Relaxed structures: amorphous Al oxynitride with 47% N

A learned potential made each cell by melting and quenching, and DFT then relaxed it at 0 K.

A cell of the glass, with its volume free (Al46N26O30), relaxed in r2SCAN+rVV10:
102
Lattice="10.4742 0 0 0 10.4742 0 0 0 10.4742" pbc="T T T"
Al 5.038 3.051 0.088
N 4.838 8.898 0.139
N 9.488 2.589 0.161
Al 7.872 1.526 0.283
O 1.798 2.301 0.439
N 5.623 4.801 0.392
N 8.496 5.408 0.508
Al 10.068 4.395 0.589
Al 4.266 0.019 0.838
O 9.632 7.996 0.898
O 0.331 10.182 0.894
O 5.099 1.541 0.985
Al 2.049 6.457 1.017
O 3.793 6.346 1.324
Al 4.976 7.728 1.51
O 3.742 3.442 1.722
N 8.272 0.914 1.969
O 6.67 7.516 2.03
Al 1.953 3.016 2.096
Al 4.729 4.951 2.084
Al 7.649 5.959 2.109
Al 9.562 2.472 2.223
N 0.327 3.883 2.248
Al 9.733 10.33 2.306
Al 10.255 7.561 2.467
O 3.948 0.167 2.569
Al 4.342 1.939 2.788
N 1.364 6.646 2.762
O 0.167 1.242 3.076
N 6.206 5.371 3.189
O 8.272 3.2 3.298
N 9.112 6.298 3.3
N 4.361 7.931 3.337
Al 7.457 1.582 3.417
Al 0.138 5.174 3.512
N 9.845 9.008 3.538
N 2.61 2.316 3.731
O 3.565 5.075 3.706
Al 2.988 6.756 3.728
Al 6.008 7.187 3.769
N 5.797 2.31 3.861
Al 3.901 9.593 3.992
Al 6.828 3.977 4.171
Al 1.434 1.009 4.315
O 2.117 9.761 4.273
Al 8.86 7.7 4.513
Al 2.708 3.902 4.676
O 7.161 8.13 4.716
Al 0.549 9.186 4.953
O 7.749 0.94 5.053
N 0.973 4.678 5.143
Al 5.913 1.261 5.42
N 4.914 10.211 5.358
O 2.68 7.003 5.516
N 10.304 7.681 5.803
N 0.483 0.374 5.923
N 7.135 4.414 5.857
Al 1.07 6.394 5.921
Al 9.071 0.594 6.279
O 5.345 7.118 6.307
O 3.044 3.608 6.411
Al 6.688 8.591 6.452
Al 6.596 5.839 6.801
O 8.454 9.475 6.767
Al 1.36 4.067 6.886
O 7.745 7.128 6.996
Al 3.705 7.37 6.982
Al 4.329 10.179 7.083
N 5.808 2.047 7.159
Al 7.372 3.277 7.23
Al 9.237 7.957 7.308
O 3.137 1.082 7.438
Al 1.688 10.449 7.424
Al 4.061 2.618 7.548
O 1.346 5.732 7.545
N 8.512 1.724 7.614
N 2.966 8.982 7.602
N 5.934 9.658 7.856
Al 6.915 0.805 8.16
O 0.832 3.105 8.287
O 6.151 5.056 8.332
O 8.483 4.163 8.472
O 3.825 6.67 8.636
Al 9.533 2.751 8.768
N 9.993 7.56 8.884
O 0.675 10.38 8.9
Al 1.054 6.528 9.094
N 3.792 3.541 9.153
Al 4.684 5.282 9.304
Al 3.263 8.668 9.498
Al 6.37 9.08 9.573
Al 2.02 3.581 9.671
O 7.195 7.613 9.662
O 7.345 0.133 9.797
Al 7.236 4.53 9.829
O 6.771 2.697 9.914
Al 0.261 8.833 10.113
Al 8.709 7.063 10.153
O 2.923 10.457 10.198
N 1.211 5.122 10.342
N 1.827 7.812 10.252
Al 1.344 0.704 10.363

A cell of the glass, with its volume free (Al47N27O30), relaxed in r2SCAN+rVV10:
104
Lattice="10.4395 0 0 0 10.4395 0 0 0 10.4395" pbc="T T T"
N 1.368 0.625 0
Al 7.118 1.968 0.331
Al 2.666 9.808 0.417
O 4.254 0.25 0.707
N 5.425 2.823 0.651
Al 7.008 7.301 0.824
O 9.651 5.077 1.143
Al 1.291 2.025 1.165
O 6.266 5.685 1.159
O 2.096 5.714 1.349
Al 5.689 9.83 1.406
Al 0.417 6.352 1.519
Al 8.631 9.755 1.524
N 7.247 0.569 1.613
Al 9.123 3.448 1.691
O 2.292 8.776 1.733
Al 4.346 2.748 2.23
N 7.81 8.185 2.232
O 2.626 2.26 2.363
N 10.399 2.353 2.399
N 7.594 3.508 2.781
Al 6.257 4.852 2.789
O 5.229 8.856 2.827
N 10.009 9.791 2.91
Al 7.08 1.739 2.978
Al 2.874 5.506 2.96
N 4.423 4.444 3.061
Al 1.27 8.876 3.08
O 5.318 1.594 3.23
N 0.258 7.101 3.242
Al 9.217 8.166 3.456
Al 1.358 2.876 3.629
Al 9.946 1.022 3.691
O 6.671 6.198 3.832
Al 6.617 8.021 3.81
N 1.631 4.592 3.903
O 3.001 7.046 3.966
Al 3.96 8.558 4.073
O 2.604 9.756 4.185
O 8.291 1.533 4.365
Al 0.253 5.581 4.461
Al 7.979 3.352 4.831
O 9.067 4.852 4.793
N 0.798 1.599 4.865
Al 5.301 1.859 4.975
Al 4.332 4.15 4.966
N 8.298 7.924 5.007
Al 2.462 0.833 5.179
N 6.127 3.472 5.179
Al 7.873 6.135 5.185
N 5.369 8.233 5.306
N 3.619 2.331 5.38
O 6.198 0.557 5.629
Al 2.488 6.629 5.741
N 3.881 5.523 6.14
O 0.847 5.912 6.132
O 9.487 10.324 6.119
Al 5.33 6.673 6.349
Al 7.876 0.859 6.391
Al 5.833 9.524 6.536
Al 0.418 0.934 6.616
N 6.91 5.661 6.595
O 2.567 8.101 6.6
Al 8.723 8.729 6.62
N 8.006 2.658 6.937
N 2.194 0.55 6.973
Al 6.504 3.86 7.017
Al 3.397 2.511 7.231
N 7.41 9.73 7.453
O 1.836 3.346 7.609
Al 0.911 4.893 7.643
Al 2.882 9.46 7.628
O 4.821 3.652 7.704
O 8.699 7.407 7.831
O 4.672 9.658 7.816
Al 3.962 5.387 8.113
N 5.279 6.845 8.241
N 10.344 1.472 8.318
Al 7.156 6.386 8.264
Al 9.095 2.792 8.461
O 9.788 4.526 8.499
O 0.369 8.827 8.517
N 2.07 5.855 8.688
O 3.44 1.808 8.893
Al 1.618 2.014 8.998
O 6.991 4.707 9.093
Al 4.743 8.336 9.13
Al 1.588 7.574 9.156
Al 7.206 9.854 9.271
O 6.399 1.013 9.435
Al 9.41 7.932 9.412
N 2.961 8.716 9.406
Al 10.417 10.398 9.41
Al 4.744 1.499 9.949
O 4.082 4.92 9.903
Al 8.731 4.87 9.977
O 8.147 6.669 10.009
N 8.877 9.612 10.123
N 8.561 2.987 10.349
Al 2.375 4.883 10.252
O 1.588 3.293 10.358
Al 5.692 4.506 10.352
O 0.297 7.237 10.424
N 6.097 8.703 10.369

A cell of the glass, with its volume free (Al47N27O30), relaxed in r2SCAN+rVV10:
104
Lattice="10.3994 0 0 0 10.3994 0 0 0 10.3994" pbc="T T T"
N 10.066 3.79 0.174
N 0.872 6.63 0.326
O 7.359 2.522 0.366
Al 0.971 2.064 0.711
O 2.236 3.356 0.747
O 10.312 9.185 1.015
Al 1.654 9.491 0.997
N 4.634 1.608 1.096
N 5.63 9.283 1.102
O 8.945 5.82 1.214
Al 9.782 7.507 1.35
Al 7.468 9.628 1.34
N 6.036 5.734 1.47
O 1.863 0.688 1.656
O 8.101 8.043 1.757
O 2.695 8.344 1.838
Al 6.433 2.069 1.856
Al 1.764 6.682 1.95
O 3.179 5.646 1.957
Al 9.871 3.975 2.094
O 0.134 2.314 2.237
Al 7.577 6.342 2.217
O 7.602 0.701 2.321
Al 4.318 9.017 2.404
Al 4.738 5.976 2.693
N 0.83 5.078 2.797
Al 4.106 1.711 2.93
O 0.118 7.626 3.081
O 8.554 3.255 3.249
Al 2.538 4.428 3.235
Al 1.206 1.327 3.273
N 5.66 2.484 3.436
O 4.91 7.666 3.36
O 3.913 10.357 3.499
Al 8.578 1.424 3.645
N 2.598 2.641 3.665
N 8.359 5.927 3.94
N 10.097 0.363 3.978
O 4.116 5.062 4.132
Al 10.327 6.041 4.085
Al 9.652 8.919 4.144
Al 8.153 4.239 4.701
N 7.909 8.71 4.654
O 2.003 0.72 5.109
Al 4.871 8.105 5.105
Al 6.019 2.467 5.214
Al 7.554 7.014 5.233
N 7.657 1.421 5.329
O 3.084 8.3 5.253
Al 3.443 10.077 5.301
Al 2.71 2.427 5.531
Al 5.086 5.096 5.627
N 0.971 5.949 5.561
O 5.769 6.743 5.624
Al 7.146 10.045 5.62
Al 0.429 0.119 5.675
N 6.639 4.153 5.822
N 0.188 8.726 5.872
N 5.293 9.765 5.893
N 9.299 3.874 6.149
Al 1.646 7.533 6.068
N 4.418 2.203 6.315
Al 8.822 2.106 6.66
Al 0.511 4.615 6.71
N 8.112 6.766 6.944
O 10.347 1.153 6.977
N 1.78 3.197 6.951
O 3.985 5.041 6.963
Al 9.136 8.316 7.029
O 8.054 9.786 7.212
O 3.056 10.289 7.212
Al 4.729 0.629 7.268
Al 7.893 4.486 7.337
Al 3.526 3.496 7.869
N 2.248 7.452 7.88
Al 1.238 1.818 8.149
N 8.027 2.643 8.226
Al 3.51 6.129 8.28
Al 6.877 6.807 8.302
O 0.002 5.5 8.472
Al 2.729 9.114 8.46
O 9.869 8.381 8.698
Al 7.251 9.998 8.739
N 5.799 0.732 8.798
Al 0.743 7.111 8.93
O 2.89 1.983 8.971
O 2.595 4.839 9.069
N 7.496 5.249 9.11
N 5.073 6.551 9.108
O 6.822 8.358 9.147
Al 6.435 2.474 9.156
N 5.001 3.608 9.344
N 0.105 1.341 9.628
O 4.053 9.208 9.577
O 1.541 9.568 9.637
Al 8.975 2.418 9.821
Al 10.067 9.898 9.754
Al 9.145 5.231 9.877
Al 5.845 5.127 10.082
Al 5.333 8.054 10.092
O 8.271 10.233 10.164
Al 1.34 4.739 10.295
Al 4.888 0.202 10.358
Al 3.734 2.768 10.376

A cell of the glass, with its volume free (Al47N27O30), relaxed in r2SCAN+rVV10:
104
Lattice="10.4405 0 0 0 10.4405 0 0 0 10.4405" pbc="T T T"
N 6.714 5.485 0.012
O 7.719 10.047 0.029
Al 0.852 7.91 0.115
O 0.262 9.695 0.056
O 9.654 4.886 0.246
Al 0.49 0.976 0.262
Al 8.468 6.179 0.38
O 8.017 2.879 0.543
N 2.76 8.509 0.743
Al 9.101 9.178 0.682
N 4.822 0.591 0.797
O 2.048 1.097 1.033
Al 6.159 9.648 0.975
O 5.396 3.576 1.405
Al 3.481 4.245 1.445
Al 3.186 10.172 1.398
O 0.992 6.669 1.481
O 9.953 1.533 1.613
Al 5.809 5.525 1.612
N 4.075 5.923 1.9
Al 2.666 7.094 1.893
Al 8.796 2.813 2.147
O 8.579 6.699 2.124
Al 4.666 1.996 2.167
O 9.528 9.433 2.449
Al 10.171 5.898 2.506
N 6.653 9.603 2.683
Al 2.07 1.585 2.822
N 3.186 3.056 2.779
N 3.123 0.105 3.184
N 9.242 4.307 3.159
O 6.352 5.953 3.216
Al 9.786 0.622 3.256
O 8.267 1.611 3.393
O 2.734 7.142 3.625
Al 6.836 0.676 3.684
O 5.469 1.772 3.701
Al 4.528 6.43 3.713
Al 9.215 8.262 3.79
N 0.629 1.81 3.966
Al 8.042 5.846 3.986
N 10.213 6.816 4.119
Al 6.343 8.786 4.249
Al 10.437 3.621 4.375
Al 3.05 3.982 4.425
O 4.746 8.121 4.366
Al 3.286 9.302 4.515
N 1.412 4.726 4.787
Al 1.475 6.834 4.817
N 7.752 7.814 4.928
O 9.619 9.794 4.941
N 4.421 5.104 5
Al 4.516 1.434 5.236
O 1.723 8.743 5.201
N 6.691 10.339 5.364
O 3.036 2.482 5.451
Al 1.359 1.941 5.648
N 7.477 5.131 5.722
Al 5.862 4.242 5.822
N 3.871 10.332 6.001
Al 0.541 9.614 6.096
Al 8.207 9.621 6.076
O 10.434 3.11 6.234
N 5.65 2.475 6.351
Al 7.075 6.94 6.438
Al 1.117 5.023 6.65
Al 4.121 6.112 6.617
N 2.323 6.519 6.567
N 1.017 0.717 6.921
Al 6.715 1.077 6.864
O 8.512 0.853 7.056
N 5.423 7.416 7.117
Al 8.516 4.853 7.245
Al 4.776 9.206 7.195
O 10.021 5.795 7.303
O 0.214 8.44 7.395
Al 2.763 0.332 7.507
O 4.997 4.753 7.516
Al 9.898 1.893 7.582
O 8.059 8.664 7.614
Al 1.891 7.841 7.722
Al 4.674 3.038 7.848
O 1.961 4.239 7.977
O 7.696 6.274 8.089
N 5.862 0.047 8.175
O 8.648 3.402 8.218
Al 9.375 7.392 8.211
N 3.167 9.085 8.276
N 3.403 1.781 8.501
Al 5.881 6.57 9.038
Al 7.01 9.315 8.98
O 5.755 2.669 9.233
Al 2.029 2.873 9.198
O 1.479 6.92 9.21
N 0.256 2.172 9.325
Al 2.518 5.449 9.27
O 4.023 6.432 9.269
Al 4.897 1.074 9.444
Al 9.391 3.407 9.846
Al 3.891 8.184 9.763
N 5.778 8.309 10.017
N 9.323 7.636 10.074
Al 6.53 3.624 10.432
N 2.589 4.08 10.41

A cell of the glass, with its volume free (Al46N26O30), relaxed in r2SCAN+rVV10:
102
Lattice="10.3251 0 0 0 10.3251 0 0 0 10.3251" pbc="T T T"
N 4.067 5.427 0
Al 5.021 9.263 0.122
Al 10.207 3.925 0.153
N 8.76 8.179 0.187
N 1.488 4.911 0.376
Al 9.416 9.948 0.421
Al 3.094 3.936 0.512
O 5.59 7.665 0.54
Al 6.433 1.496 0.556
O 6.04 3.186 0.974
Al 7.081 4.627 1.043
N 8.113 0.915 1.146
N 4.938 0.52 1.172
O 0.472 2.4 1.399
Al 2.127 1.87 1.507
N 8.764 3.982 1.545
Al 4.789 6.38 1.464
N 10.189 6.593 1.849
Al 9.141 2.264 1.919
Al 1.578 5.934 1.962
Al 8.987 7.916 2.004
N 3.357 3.249 2.312
O 2.3 0.3 2.375
O 3.222 6.526 2.352
N 9.782 9.548 2.359
N 6.018 5.384 2.468
Al 5.274 3.553 2.602
Al 9.632 5.04 2.742
Al 4.098 0.055 2.767
Al 8.289 0.161 2.934
O 7.47 7.804 2.862
Al 1.043 9.617 3.22
N 4.57 8.724 3.319
N 1.107 4.98 3.498
O 9.165 1.624 3.622
O 6.38 2.743 3.616
Al 3.315 7.532 3.846
Al 6.303 8.73 3.833
Al 2.455 3.82 3.901
Al 7.051 6.207 3.944
N 1.505 8.039 4.07
N 6.982 0.102 4.239
N 8.885 5.772 4.255
Al 0.42 6.475 4.357
O 4.012 0.82 4.471
O 1.544 2.479 4.667
Al 7.414 2.042 4.781
O 1.038 0.101 4.915
O 6.522 7.546 5.121
Al 10.253 1.874 5.157
Al 2.499 1.134 5.343
O 3.633 4.02 5.26
O 3.702 6.595 5.308
Al 5.533 0.471 5.393
O 6.601 5.032 5.416
Al 8.374 4.643 5.636
N 8.793 2.864 5.768
Al 1.114 8.696 5.824
Al 4.911 5.257 6.054
O 0.614 6.749 6.092
O 6.23 1.89 6.227
O 9.81 8.966 6.62
N 5.483 9.648 6.845
Al 3.245 3.338 6.904
Al 6.25 7.833 6.854
O 0.177 1.421 7.001
Al 3.338 7.208 6.966
N 2.986 1.458 7.108
O 9.286 5.273 7.073
N 2.406 8.802 7.137
Al 9.393 7.314 7.206
O 1.573 3.779 7.438
Al 0.832 5.48 7.466
N 4.999 6.725 7.526
Al 3.737 10.045 7.533
Al 8.95 2.488 7.645
N 4.757 4.092 7.615
Al 6.016 2.832 7.761
Al 9.81 10.287 7.802
O 8.23 0.768 7.925
N 7.698 7.218 7.907
O 2.474 6.035 7.968
Al 6.547 0.213 8.134
O 7.585 3.616 8.113
Al 1.377 2.127 8.42
Al 8.078 5.338 8.503
O 0.223 6.972 8.483
Al 5.104 5.451 8.839
N 5.734 1.578 9.072
O 10.088 2.822 9.051
Al 1.861 9.057 9.163
O 6.498 9.356 9.415
N 3.591 9.768 9.365
N 0.393 10.178 9.372
Al 2.474 6.151 9.719
Al 7.178 7.736 9.7
O 9.309 5.319 9.755
O 6.748 5.548 9.776
Al 4.062 1.185 9.85
N 2.635 2.295 10.028
Al 10.132 6.892 10.234
O 1.756 7.66 10.293
